Relaxed structures: Fdd2 Ag2O3(010) on P21/c TaON(100)

3 cells of Ag2O3(010) on 2 of TaON(100), with [103] along [011]; the film is strained by −4.0% and −4.7% in the plane and +4.1% along its normal. The learned potential PET-MAD placed the film on the substrate, for up to three pairs of terminations. DFT then relaxed up to 6 Å on each side of the interface, with the rest of the substrate held and the rest of the film rigid, and the same atoms of each slab alone.

The interface (42 Ag, 32 N, 95 O and 32 Ta atoms), relaxed in r2SCAN+rVV10:
201
Lattice="5.0313 5.1739 0 -5.0313 5.1739 0 0 0 56" pbc="T T F"
O 1.349 2.797 6.752
O -3.862 5.383 6.752
O 1.169 5.383 6.752
O 1.348 7.971 6.752
Ta 0.358 3.987 7.897
Ta -2.874 6.575 7.894
Ta 2.157 6.575 7.894
Ta 0.358 9.161 7.897
N -1.252 2.757 8.487
N -1.264 5.346 8.485
N 3.767 5.346 8.485
N -1.252 7.931 8.487
N 1.22 2.645 9.24
N -3.737 5.233 9.239
N 1.295 5.233 9.239
N 1.22 7.819 9.24
Ta -0.277 1.399 9.854
Ta -2.238 3.986 9.852
Ta 2.793 3.986 9.852
Ta -0.277 6.573 9.854
O -1.636 2.288 10.98
O -0.88 4.875 10.979
O 4.152 4.875 10.979
O -1.636 7.462 10.98
O 0.858 1.373 11.633
O -3.372 3.96 11.631
O 1.659 3.96 11.631
O 0.857 6.547 11.633
Ta 0.225 4.829 12.736
Ta -2.74 7.416 12.736
Ta 2.291 7.416 12.736
Ta 0.225 10.003 12.736
N -1.226 3.582 13.467
N -1.29 6.169 13.467
N 3.742 6.169 13.467
N -1.226 8.756 13.467
N 1.226 3.473 14.027
N -3.742 6.06 14.027
N 1.29 6.06 14.027
N 1.226 8.647 14.027
Ta -0.225 2.226 14.758
Ta -2.291 4.813 14.758
Ta 2.74 4.813 14.758
Ta -0.225 7.4 14.758
O -1.652 3.083 15.882
O -0.864 5.67 15.882
O 4.168 5.67 15.882
O -1.652 8.257 15.882
O 0.864 2.208 16.5
O -3.379 4.795 16.5
O 1.652 4.795 16.5
O 0.864 7.382 16.5
Ta 0.225 0.478 17.624
Ta -2.74 3.065 17.624
Ta 2.291 3.065 17.624
Ta 0.225 5.652 17.624
N -1.29 1.818 18.355
N -1.226 4.405 18.355
N 3.805 4.405 18.355
N -1.29 6.992 18.355
N 1.29 1.709 18.915
N -3.805 4.296 18.915
N 1.226 4.296 18.915
N 1.29 6.883 18.915
Ta -0.225 3.049 19.646
Ta -2.291 5.636 19.646
Ta 2.74 5.636 19.646
Ta -0.225 8.223 19.646
O -0.874 1.321 20.778
O -1.644 3.91 20.774
O 3.375 3.905 20.758
O -0.858 6.486 20.75
O 0.862 3.018 21.387
O -3.383 5.613 21.411
O 1.658 5.603 21.387
O 0.893 8.197 21.367
Ta 0.211 1.289 22.537
Ta -2.734 3.889 22.537
Ta 2.267 3.875 22.504
Ta 0.233 6.464 22.474
N -1.258 7.827 23.137
N -1.207 5.222 23.202
N 3.817 5.199 23.235
N -1.27 2.644 23.292
N 1.294 2.512 23.818
N 1.194 5.083 23.799
N 1.251 7.707 23.779
N -3.786 5.116 23.873
Ta -2.183 6.505 24.41
Ta 2.653 6.43 24.505
Ta -0.242 9.029 24.572
Ta -0.197 3.822 24.68
O 3.354 4.763 25.54
O -1.611 4.944 25.642
O -1.108 7.505 25.611
O -1.187 2.236 25.739
O 1.507 6.405 26.184
O 0.826 3.512 26.307
O 0.854 9.34 26.629
Ag 2.401 4.302 27.206
Ag -2.666 5.406 27.323
Ag 2.63 7.515 27.311
O -1.324 6.659 28.044
O 3.825 5.175 28.185
O -1.242 3.504 28.358
Ag -0.002 8.86 28.475
Ag 0.077 5.489 28.634
Ag 0.139 2.174 28.689
O 1.373 7.404 28.898
O 1.47 4.039 28.971
O -3.638 5.822 29.022
O -1.081 8.347 30.181
O -1.161 1.431 30.268
O -1.176 4.914 30.328
Ag -2.562 2.786 30.675
Ag 2.531 4.512 30.674
Ag -2.546 6.283 30.708
O 1.145 2.411 31.298
O -3.866 4.102 31.286
O 1.188 5.802 31.285
Ag -0.152 7.99 31.942
Ag -0.169 1.105 31.971
Ag -0.161 4.548 31.983
O -1.565 3.178 32.434
O 3.466 4.902 32.434
O -1.565 6.627 32.434
O 0.95 4.041 33.586
O -4.082 5.766 33.586
O 0.95 7.491 33.586
Ag -2.678 3.701 34.055
Ag 2.353 5.425 34.055
Ag -2.678 7.15 34.055
O -1.342 1.538 34.692
O -1.342 4.987 34.692
O -1.342 8.437 34.692
Ag -0.025 0.239 35.326
Ag -0.025 3.688 35.326
Ag -0.025 7.137 35.326
O 1.357 2.293 35.793
O -3.675 4.018 35.793
O 1.356 5.742 35.793
O -1.16 3.154 36.94
O 3.872 4.878 36.94
O -1.16 6.603 36.94
Ag 2.491 2.823 37.41
Ag -2.54 4.548 37.41
Ag 2.491 6.273 37.41
O 1.176 4.124 38.043
O -3.856 5.848 38.043
O 1.176 7.573 38.043
Ag -0.162 2.838 38.678
Ag -0.162 6.287 38.678
Ag -0.162 9.736 38.678
O -1.566 4.902 39.147
O 3.466 6.627 39.147
O -1.565 8.351 39.147
O 0.95 2.317 40.298
O 0.95 5.766 40.298
O 0.95 9.215 40.298
Ag 2.353 3.701 40.768
Ag -2.678 5.425 40.768
Ag 2.353 7.15 40.768
O -1.342 3.263 41.404
O 3.689 4.987 41.404
O -1.342 6.712 41.404
Ag -0.025 1.963 42.039
Ag -0.025 5.413 42.039
Ag -0.025 8.862 42.039
O 1.357 4.018 42.506
O -3.675 5.742 42.506
O 1.356 7.467 42.506
O -1.16 1.429 43.653
O -1.16 4.878 43.653
O -1.16 8.328 43.653
Ag -2.532 2.826 44.127
Ag 2.499 4.551 44.127
Ag -2.532 6.275 44.127
O 1.157 2.387 44.701
O -3.874 4.112 44.701
O 1.157 5.837 44.701
Ag -0.15 1.086 45.382
Ag -0.15 4.535 45.382
Ag -0.15 7.984 45.382
O -1.561 3.175 45.901
O 3.47 4.9 45.901
O -1.561 6.625 45.901
O 0.997 3.943 46.884
O -4.034 5.667 46.884
O 0.997 7.392 46.884
Ag -2.764 3.574 47.551
Ag 2.267 5.299 47.551
Ag -2.764 7.023 47.551
O -1.429 4.801 48.519
O 3.603 6.526 48.519
O -1.429 8.25 48.519
Ag -0.149 3.305 48.819
Ag 4.882 5.03 48.819
Ag -0.149 6.755 48.819
O 1.09 1.76 49.191
O 1.09 5.21 49.191
O 1.09 8.659 49.191

The strained slab of Fdd2 Ag2O3(010) alone (42 Ag and 63 O atoms), relaxed in r2SCAN+rVV10:
105
Lattice="5.0313 5.1739 0 -5.0313 5.1739 0 0 0 35.84" pbc="T T F"
O 1.145 1.823 6.799
O 1.145 5.273 6.798
O 1.146 8.721 6.799
Ag 2.404 3.308 7.186
Ag -2.627 5.033 7.187
Ag 2.404 6.758 7.186
O -1.346 3.027 7.54
O 3.685 4.752 7.539
O -1.347 6.477 7.54
Ag 0.002 1.764 8.424
Ag 0.002 5.213 8.424
Ag 0.001 8.662 8.424
O 1.293 3.869 9.067
O -3.738 5.593 9.067
O 1.293 7.317 9.067
O -1.175 1.387 10.063
O -1.175 4.836 10.063
O -1.175 8.285 10.063
Ag -2.59 2.721 10.594
Ag 2.442 4.445 10.594
Ag -2.589 6.17 10.594
O 1.139 2.279 11.259
O -3.893 4.004 11.26
O 1.139 5.729 11.26
Ag -0.208 1.008 11.834
Ag -0.208 4.457 11.834
Ag -0.208 7.906 11.834
O -1.597 3.097 12.31
O 3.435 4.822 12.31
O -1.597 6.546 12.31
O 0.919 3.961 13.461
O -4.113 5.686 13.461
O 0.919 7.41 13.461
Ag -2.709 3.62 13.931
Ag 2.322 5.345 13.931
Ag -2.709 7.07 13.931
O -1.373 1.458 14.567
O -1.373 4.907 14.567
O -1.373 8.356 14.567
Ag -0.056 0.158 15.202
Ag -0.056 3.607 15.202
Ag -0.056 7.057 15.202
O 1.325 2.213 15.669
O -3.706 3.937 15.669
O 1.325 5.662 15.669
O -1.191 3.074 16.816
O 3.841 4.798 16.816
O -1.191 6.523 16.816
Ag 2.46 2.743 17.285
Ag -2.571 4.468 17.285
Ag 2.46 6.192 17.285
O 1.145 4.043 17.919
O -3.887 5.768 17.919
O 1.145 7.493 17.919
Ag -0.193 2.757 18.554
Ag -0.193 6.207 18.554
Ag -0.193 9.656 18.554
O -1.597 4.822 19.022
O 3.435 6.546 19.022
O -1.597 8.271 19.022
O 0.919 2.236 20.174
O 0.919 5.686 20.174
O 0.919 9.135 20.174
Ag 2.322 3.62 20.643
Ag -2.709 5.345 20.643
Ag 2.322 7.07 20.643
O -1.373 3.182 21.279
O 3.658 4.907 21.279
O -1.373 6.632 21.279
Ag -0.056 1.883 21.914
Ag -0.056 5.332 21.914
Ag -0.056 8.781 21.914
O 1.325 3.937 22.381
O -3.706 5.662 22.381
O 1.325 7.386 22.381
O -1.191 1.349 23.528
O -1.191 4.798 23.528
O -1.191 8.247 23.528
Ag -2.563 2.746 24.003
Ag 2.468 4.47 24.003
Ag -2.563 6.195 24.003
O 1.126 2.307 24.576
O -3.906 4.032 24.576
O 1.126 5.756 24.576
Ag -0.182 1.005 25.258
Ag -0.182 4.455 25.258
Ag -0.182 7.904 25.258
O -1.592 3.095 25.777
O 3.439 4.82 25.777
O -1.592 6.544 25.777
O 0.966 3.862 26.76
O -4.065 5.587 26.76
O 0.966 7.311 26.76
Ag -2.796 3.494 27.427
Ag 2.236 5.218 27.427
Ag -2.795 6.943 27.427
O -1.46 4.721 28.394
O 3.572 6.445 28.394
O -1.46 8.17 28.394
Ag -0.18 3.225 28.695
Ag -0.18 6.674 28.695
Ag -0.18 10.123 28.695
O 1.059 1.68 29.067
O 1.059 5.129 29.067
O 1.059 8.579 29.067
